Relaxed surfaces of Rh4InSn3 (R3)

Miller indices refer to the conventional cell with roughly a = 7.3 Å, c = 8.9 Å. A slab's termination, or an adsorbate's site, needn't be the most stable one. Unless it was free, the lattice is the bulk crystal's, which may come from another functional.

A (10-11) slab (2 In, 8 Rh and 6 Sn atoms), relaxed in r2SCAN with the first 8 atoms held:
16
Lattice="5.1531 0 0 0.0504 5.1529 0 0 0 23.1264" pbc="T T F"
Sn 1.658 3.362 5.955
Rh 0.849 0.793 6.134
Sn 3.458 0.77 6.744
Rh 4.33 3.299 7.001
Rh 1.898 4.437 8.444
Sn 0.857 1.788 8.571
In 4.418 4.375 9.482
Rh 3.356 1.866 9.554
Rh 0.812 0.847 11.084
Sn 1.831 3.474 11.112
Sn 3.473 0.875 12.025
Rh 4.509 3.422 12.09
Rh 1.784 4.531 13.537
Sn 0.88 1.916 13.93
Rh 3.427 1.921 14.414
In 4.255 4.499 14.665

A (10-11) slab with H added as an adsorbate (1 H, 4 In, 16 Rh and 12 Sn atoms), relaxed in r2SCAN with the first 16 atoms held:
33
Lattice="-5.1027 5.1529 0 -5.2035 -5.1529 0 0 0 23.1264" pbc="T T F"
Sn -3.545 -1.791 5.955
Sn -3.495 3.362 5.955
Rh -9.458 0.793 6.134
Rh -4.305 0.793 6.134
Sn -6.848 0.77 6.744
Sn -1.695 0.77 6.744
Rh -6.027 -1.854 7.001
Rh -5.977 3.299 7.001
Rh -8.458 -0.716 8.444
Rh -3.305 -0.716 8.444
Sn -4.346 -3.365 8.571
Sn -4.296 1.788 8.571
In -5.938 -0.778 9.482
In -0.785 -0.778 9.482
Rh -7 -3.287 9.554
Rh -6.95 1.866 9.554
Rh -4.383 -4.299 11.083
Sn -8.513 -1.669 11.124
Sn -3.372 -1.684 11.106
Rh -4.339 0.84 11.07
Sn -6.806 0.896 12.047
Sn -1.676 0.876 12.009
Rh -5.86 -1.727 12.104
Rh -5.776 3.441 12.105
Rh -8.533 -0.582 13.545
Rh -3.403 -0.598 13.507
Sn -4.278 -3.189 13.955
Sn -4.23 1.949 13.963
Rh -6.827 1.97 14.441
Rh -6.877 -3.158 14.461
In -6.086 -0.613 14.747
In -0.942 -0.597 14.666
H -1.883 1.563 15.963

A (10-11) slab with H added as an adsorbate (1 H, 4 In, 16 Rh and 12 Sn atoms), relaxed in r2SCAN with the first 16 atoms held:
33
Lattice="-5.1027 5.1529 0 -5.2035 -5.1529 0 0 0 23.1264" pbc="T T F"
Sn -3.545 -1.791 5.955
Sn -3.495 3.362 5.955
Rh -9.458 0.793 6.134
Rh -4.305 0.793 6.134
Sn -6.848 0.77 6.744
Sn -1.695 0.77 6.744
Rh -6.027 -1.854 7.001
Rh -5.977 3.299 7.001
Rh -8.458 -0.716 8.444
Rh -3.305 -0.716 8.444
Sn -4.346 -3.365 8.571
Sn -4.296 1.788 8.571
In -5.938 -0.778 9.482
In -0.785 -0.778 9.482
Rh -7 -3.287 9.554
Rh -6.95 1.866 9.554
Rh -4.382 -4.302 11.079
Sn -8.514 -1.672 11.098
Sn -3.37 -1.677 11.137
Rh -4.327 0.844 11.092
Sn -6.834 0.867 12.019
Sn -1.671 0.867 12.018
Rh -5.842 -1.751 12.131
Rh -5.81 3.423 12.064
Rh -8.543 -0.627 13.545
Rh -3.396 -0.599 13.647
Sn -4.302 1.924 13.818
Sn -4.324 -3.24 13.927
Rh -6.873 1.895 14.432
Rh -1.776 1.79 14.473
In -0.794 -0.738 14.642
In -6.1 -0.695 14.688
H -2.691 0.41 15.001

A (10-11) slab with H added as an adsorbate (1 H, 4 In, 16 Rh and 12 Sn atoms), relaxed in r2SCAN with the first 16 atoms held:
33
Lattice="-5.1027 5.1529 0 -5.2035 -5.1529 0 0 0 23.1264" pbc="T T F"
In -6.077 -0.687 5.947
In -0.923 -0.687 5.947
Rh -6.908 -3.266 6.168
Rh -6.857 1.887 6.168
Sn -4.297 -3.26 6.686
Sn -4.247 1.893 6.686
Rh -8.549 -0.643 7.082
Rh -3.396 -0.643 7.082
Rh -5.851 -1.79 8.502
Rh -5.8 3.363 8.502
Sn -6.808 0.873 8.571
Sn -1.655 0.873 8.571
Sn -8.51 -1.673 9.519
Sn -3.357 -1.673 9.519
Rh -4.366 -4.324 9.554
Rh -4.316 0.829 9.554
Rh -6.996 -3.295 11.082
In -5.931 -0.77 11.14
Rh -6.937 1.85 11.073
In -5.874 4.371 11.157
Sn -4.344 -3.382 12.022
Rh -3.275 -0.797 12.138
Sn -4.281 1.769 12.051
Rh -8.442 -0.786 12.156
Rh -6.016 -1.892 13.587
Rh -5.971 3.236 13.621
Sn -6.835 0.706 13.89
Sn -1.683 0.727 13.893
Rh -9.446 0.671 14.52
Rh -4.277 0.708 14.476
Sn -3.543 -1.88 14.641
Sn -3.495 3.288 14.719
H -4.723 -4.177 16.016

A (10-11) slab with S added as an adsorbate (4 In, 16 Rh, 1 S and 12 Sn atoms), relaxed in r2SCAN with the first 16 atoms held:
33
Lattice="-5.1027 5.1529 0 -5.2035 -5.1529 0 0 0 23.1264" pbc="T T F"
Sn -3.545 -1.791 5.955
Sn -3.495 3.362 5.955
Rh -9.458 0.793 6.134
Rh -4.305 0.793 6.134
Sn -6.848 0.77 6.744
Sn -1.695 0.77 6.744
Rh -6.027 -1.854 7.001
Rh -5.977 3.299 7.001
Rh -8.458 -0.716 8.444
Rh -3.305 -0.716 8.444
Sn -4.346 -3.365 8.571
Sn -4.296 1.788 8.571
In -5.938 -0.778 9.482
In -0.785 -0.778 9.482
Rh -7 -3.287 9.554
Rh -6.95 1.866 9.554
Rh -4.391 -4.299 11.077
Sn -8.512 -1.676 11.091
Rh -4.311 0.821 11.079
Sn -3.367 -1.682 11.166
Sn -6.819 0.871 12.009
Sn -1.668 0.857 12.044
Rh -5.803 3.451 12.071
Rh -5.861 -1.745 12.152
Rh -8.496 -0.639 13.518
Rh -3.378 -0.608 13.725
Sn -4.307 1.893 13.756
Sn -4.331 -3.257 13.912
Rh -6.86 1.904 14.392
Rh -6.998 -3.248 14.46
In -6.082 -0.67 14.735
In -5.706 4.376 14.705
S -2.526 0.182 15.861

A (10-11) slab with S added as an adsorbate (4 In, 16 Rh, 1 S and 12 Sn atoms), relaxed in r2SCAN with the first 16 atoms held:
33
Lattice="-5.1027 5.1529 0 -5.2035 -5.1529 0 0 0 23.1264" pbc="T T F"
In -6.077 -0.687 5.947
In -0.923 -0.687 5.947
Rh -6.908 -3.266 6.168
Rh -6.857 1.887 6.168
Sn -4.297 -3.26 6.686
Sn -4.247 1.893 6.686
Rh -8.549 -0.643 7.082
Rh -3.396 -0.643 7.082
Rh -5.851 -1.79 8.502
Rh -5.8 3.363 8.502
Sn -6.808 0.873 8.571
Sn -1.655 0.873 8.571
Sn -8.51 -1.673 9.519
Sn -3.357 -1.673 9.519
Rh -4.366 -4.324 9.554
Rh -4.316 0.829 9.554
Rh -6.957 -3.278 11.065
Rh -6.936 1.848 11.073
In -5.868 4.379 11.135
In -5.931 -0.779 11.213
Sn -4.295 1.785 12.008
Sn -4.306 -3.365 12.064
Rh -3.294 -0.797 12.12
Rh -8.445 -0.807 12.2
Rh -5.906 3.285 13.614
Sn -1.724 0.827 13.678
Rh -5.894 -1.891 13.819
Sn -6.863 0.751 13.903
Rh -4.273 0.814 14.442
Rh -9.541 0.64 14.471
Sn -3.2 -1.59 14.744
Sn -3.44 3.322 14.728
S -4.965 -2.82 15.912

A (10-11) slab (4 In, 16 Rh and 12 Sn atoms), relaxed in r2SCAN with the first 16 atoms held:
32
Lattice="-5.1027 5.1529 0 -5.2035 -5.1529 0 0 0 23.1264" pbc="T T F"
Sn -3.545 -1.791 5.955
Sn -3.495 3.362 5.955
Rh -9.458 0.793 6.134
Rh -4.305 0.793 6.134
Sn -6.848 0.77 6.744
Sn -1.695 0.77 6.744
Rh -6.027 -1.854 7.001
Rh -5.977 3.299 7.001
Rh -8.458 -0.716 8.444
Rh -3.305 -0.716 8.444
Sn -4.346 -3.365 8.571
Sn -4.296 1.788 8.571
In -5.938 -0.778 9.482
In -0.785 -0.778 9.482
Rh -7 -3.287 9.554
Rh -6.95 1.866 9.554
Rh -4.389 -4.303 11.083
Sn -8.521 -1.674 11.111
Sn -3.367 -1.674 11.112
Rh -4.338 0.848 11.083
Sn -6.829 0.882 12.029
Sn -1.677 0.881 12.029
Rh -5.844 -1.724 12.092
Rh -5.793 3.43 12.092
Rh -8.575 -0.614 13.537
Rh -3.423 -0.614 13.537
Sn -4.322 -3.229 13.922
Sn -4.272 1.923 13.925
Rh -6.928 -3.232 14.419
Rh -6.878 1.92 14.421
In -6.104 -0.654 14.669
In -0.955 -0.654 14.671
